Relaxed structures from a DFT study of atomic Cl adsorbed on Al/Ni-terminated NiAl(110) precovered with 10.7 O per nm²

They can include metastable forms and reference structures, such as a clean host or a free molecule. Learned potentials proposed many of the starting structures, and made any amorphous part.

A slab (Al32ClNi32O10), relaxed in rev-vdW-DF2 with the first 32 atoms held:
75
Lattice="9.9787 0 0 -3.3262 9.408 0 0 0 22.5" pbc="T T F"
Ni 0 0 6
Al 2.495 0 6
Ni 4.989 0 6
Al 7.484 0 6
Al -0.832 2.352 6
Ni 1.663 2.352 6
Al 4.158 2.352 6
Ni 6.652 2.352 6
Ni -1.663 4.704 6
Al 0.832 4.704 6
Ni 3.326 4.704 6
Al 5.821 4.704 6
Al -2.495 7.056 6
Ni 0 7.056 6
Al 2.495 7.056 6
Ni 4.989 7.056 6
Al 0.832 1.176 8.037
Ni 3.326 1.176 8.037
Al 5.821 1.176 8.037
Ni 8.316 1.176 8.037
Ni 0 3.528 8.037
Al 2.495 3.528 8.037
Ni 4.989 3.528 8.037
Al 7.484 3.528 8.037
Al -0.832 5.88 8.037
Ni 1.663 5.88 8.037
Al 4.158 5.88 8.037
Ni 6.653 5.88 8.037
Ni -1.663 8.232 8.037
Al 0.832 8.232 8.037
Ni 3.326 8.232 8.037
Al 5.821 8.232 8.037
Al 7.522 0.054 9.928
Al 0.799 4.659 9.944
Al 4.187 2.326 10.04
Al -0.822 2.367 10.009
Al 5.796 4.723 10.034
Al 7.451 7.076 10.04
Al -0.805 9.391 10.035
Ni 0.059 0.005 10.112
Ni 1.722 2.329 10.12
Ni 6.636 2.409 10.112
Ni 8.275 4.753 10.12
Al 2.476 7.028 10.107
Ni 4.948 7.036 10.123
Ni 1.657 9.361 10.123
Ni 3.334 4.671 10.159
Ni -0.033 7.053 10.16
Ni 8.341 1.211 11.837
Ni 3.519 8.504 11.808
Ni 3.478 1.063 11.891
Ni -0.025 3.495 11.883
Ni 5.009 3.517 11.895
Ni 1.453 5.583 11.873
Ni 6.495 5.987 11.891
Ni -1.681 8.248 11.896
Al 0.794 1.182 12.4
Al 7.5 3.496 12.398
Al 2.482 3.487 12.498
Al -0.864 5.854 12.507
Al 3.963 6.036 12.666
Al 1.043 8.101 12.665
O 2.486 7.046 12.927
O 2.231 1.891 13.162
O 3.801 4.382 13.23
O 7.688 5.087 13.162
O -0.463 7.398 13.232
Al 6.125 1.045 13.281
Al 5.596 8.476 13.281
O 4.603 0.256 13.428
O 6.2 2.76 13.353
O 5.358 6.778 13.429
O -2.791 9.118 13.354
O 7.604 0.17 13.666
Cl 0.64 4.437 13.994

A slab (Al32ClNi32O10), relaxed in rev-vdW-DF2 with the first 32 atoms held:
75
Lattice="9.9787 0 0 -3.3262 9.408 0 0 0 22.5" pbc="T T F"
Ni 0 0 6
Al 2.495 0 6
Ni 4.989 0 6
Al 7.484 0 6
Al -0.832 2.352 6
Ni 1.663 2.352 6
Al 4.158 2.352 6
Ni 6.652 2.352 6
Ni -1.663 4.704 6
Al 0.832 4.704 6
Ni 3.326 4.704 6
Al 5.821 4.704 6
Al -2.495 7.056 6
Ni 0 7.056 6
Al 2.495 7.056 6
Ni 4.989 7.056 6
Al 0.832 1.176 8.037
Ni 3.326 1.176 8.037
Al 5.821 1.176 8.037
Ni 8.316 1.176 8.037
Ni 0 3.528 8.037
Al 2.495 3.528 8.037
Ni 4.989 3.528 8.037
Al 7.484 3.528 8.037
Al -0.832 5.88 8.037
Ni 1.663 5.88 8.037
Al 4.158 5.88 8.037
Ni 6.653 5.88 8.037
Ni -1.663 8.232 8.037
Al 0.832 8.232 8.037
Ni 3.326 8.232 8.037
Al 5.821 8.232 8.037
Al 7.514 0.042 9.946
Al 0.823 4.691 9.94
Al -0.831 2.353 9.998
Al 5.82 4.702 10.004
Al -0.833 9.407 10.004
Ni 1.7 2.334 10.126
Al 4.157 2.345 10.062
Ni 6.618 2.379 10.101
Ni 8.287 4.732 10.126
Al 2.482 7.038 10.104
Ni 4.985 7.014 10.119
Al 7.478 7.052 10.062
Ni -3.289 9.384 10.101
Ni 1.626 9.389 10.119
Ni 3.355 4.702 10.155
Ni -0.01 7.082 10.155
Ni 8.323 1.186 11.842
Ni 0.013 3.545 11.783
Ni 3.514 8.497 11.832
Ni 3.281 1.124 11.892
Ni 5.041 3.557 11.883
Ni 1.478 5.617 11.89
Ni 6.62 5.819 11.892
Ni -1.652 8.29 11.883
Al 5.852 1.194 12.421
Al 5.829 8.267 12.421
Al 2.481 3.467 12.497
Al -0.884 5.846 12.495
Al 3.936 6.05 12.727
Al 1.067 8.079 12.727
O 2.538 7.116 13.065
O 4.533 0.334 13.229
O 3.813 4.376 13.213
O 5.457 6.737 13.229
O -0.471 7.405 13.213
Al 0.497 1.348 13.262
O 2.117 1.96 13.326
O 6.134 2.677 13.326
Al 7.759 3.269 13.262
O 7.796 5.001 13.326
O -2.846 9.027 13.326
O 8.968 2.097 13.766
Cl 0.82 4.685 13.994

A slab (Al32ClNi32O10), relaxed in rev-vdW-DF2 with the first 32 atoms held:
75
Lattice="9.9787 0 0 -3.3262 9.408 0 0 0 22.5" pbc="T T F"
Ni 0 0 6
Al 2.495 0 6
Ni 4.989 0 6
Al 7.484 0 6
Al -0.832 2.352 6
Ni 1.663 2.352 6
Al 4.158 2.352 6
Ni 6.652 2.352 6
Ni -1.663 4.704 6
Al 0.832 4.704 6
Ni 3.326 4.704 6
Al 5.821 4.704 6
Al -2.495 7.056 6
Ni 0 7.056 6
Al 2.495 7.056 6
Ni 4.989 7.056 6
Al 0.832 1.176 8.037
Ni 3.326 1.176 8.037
Al 5.821 1.176 8.037
Ni 8.316 1.176 8.037
Ni 0 3.528 8.037
Al 2.495 3.528 8.037
Ni 4.989 3.528 8.037
Al 7.484 3.528 8.037
Al -0.832 5.88 8.037
Ni 1.663 5.88 8.037
Al 4.158 5.88 8.037
Ni 6.653 5.88 8.037
Ni -1.663 8.232 8.037
Al 0.832 8.232 8.037
Ni 3.326 8.232 8.037
Al 5.821 8.232 8.037
Al 7.528 0.044 9.914
Al 0.828 4.635 9.937
Al -0.806 2.342 10.004
Al -2.485 7.041 10.044
Ni 1.706 2.308 10.131
Al 4.162 2.347 10.061
Ni 6.611 2.362 10.069
Ni -1.669 4.729 10.118
Al 5.821 4.721 10.08
Al 2.509 7.04 10.099
Ni 4.984 7.037 10.066
Ni 0.031 7.066 10.069
Ni -3.251 9.361 10.11
Al -0.799 9.382 10.071
Ni 1.656 9.377 10.128
Ni 3.371 4.712 10.166
Ni 8.395 1.153 11.81
Ni 1.471 5.607 11.821
Ni 3.587 8.473 11.797
Ni 3.469 1.097 11.931
Ni 5.007 3.503 11.941
Ni -0.117 3.557 11.896
Ni -1.534 8.073 11.914
Ni 6.837 5.805 11.968
Al 7.495 3.459 12.21
Al 0.857 1.122 12.361
Al 4.032 5.958 12.535
Al 1.124 8.075 12.62
O 2.592 7.026 12.885
Al 2.274 3.621 13.092
Al 5.682 8.397 13.14
O 2.185 1.907 13.248
O 5.526 6.662 13.204
O -0.273 7.181 13.22
Al 6.223 1.02 13.273
O 6.307 2.749 13.342
O 3.809 4.386 13.318
O -2.692 9.016 13.283
O 4.677 0.242 13.386
O 0.807 4.517 13.54
Al -0.691 5.505 13.493
O 7.682 0.076 13.635
Cl 7.998 5.09 15.121

A slab (Al32Ni32O10), relaxed in rev-vdW-DF2 with the first 32 atoms held:
74
Lattice="9.9787 0 0 -3.3262 9.408 0 0 0 22.5" pbc="T T F"
Ni 0 0 6
Al 2.495 0 6
Ni 4.989 0 6
Al 7.484 0 6
Al -0.832 2.352 6
Ni 1.663 2.352 6
Al 4.158 2.352 6
Ni 6.652 2.352 6
Ni -1.663 4.704 6
Al 0.832 4.704 6
Ni 3.326 4.704 6
Al 5.821 4.704 6
Al -2.495 7.056 6
Ni 0 7.056 6
Al 2.495 7.056 6
Ni 4.989 7.056 6
Al 0.832 1.176 8.037
Ni 3.326 1.176 8.037
Al 5.821 1.176 8.037
Ni 8.316 1.176 8.037
Ni 0 3.528 8.037
Al 2.495 3.528 8.037
Ni 4.989 3.528 8.037
Al 7.484 3.528 8.037
Al -0.832 5.88 8.037
Ni 1.663 5.88 8.037
Al 4.158 5.88 8.037
Ni 6.653 5.88 8.037
Ni -1.663 8.232 8.037
Al 0.832 8.232 8.037
Ni 3.326 8.232 8.037
Al 5.821 8.232 8.037
Al 7.522 0.054 9.932
Al 0.798 4.656 9.93
Al 4.178 2.335 10.049
Al -0.83 2.355 9.983
Al 5.797 4.721 10.048
Al 7.461 7.069 10.049
Al -0.808 9.391 10.048
Ni 1.717 2.315 10.093
Ni 6.632 2.408 10.116
Ni 3.342 4.694 10.123
Ni 8.262 4.742 10.093
Ni 4.97 7.035 10.13
Ni -0.015 7.068 10.122
Al 2.494 7.054 10.096
Ni -3.267 9.407 10.116
Ni 1.65 9.383 10.13
Ni 8.365 1.245 11.836
Ni -0.023 3.495 11.849
Ni 1.433 5.554 11.847
Ni 3.52 8.506 11.81
Ni 3.433 1.094 11.914
Ni 4.992 3.518 11.909
Ni 6.54 5.953 11.914
Ni -1.673 8.231 11.909
Al 0.778 1.196 12.45
Al 2.415 3.503 12.499
Al 7.521 3.484 12.45
Al -0.829 5.798 12.495
Al 3.943 6.014 12.652
Al 1.03 8.073 12.652
O 2.466 7.015 12.921
Al 6.101 1.03 13.232
O 2.194 1.925 13.225
O 3.758 4.369 13.235
O 7.737 5.062 13.225
O -0.459 7.351 13.234
Al 5.59 8.447 13.232
O 4.575 0.244 13.394
O 6.189 2.743 13.356
O 5.358 6.746 13.394
O -2.803 9.101 13.356
O 7.565 0.114 13.614
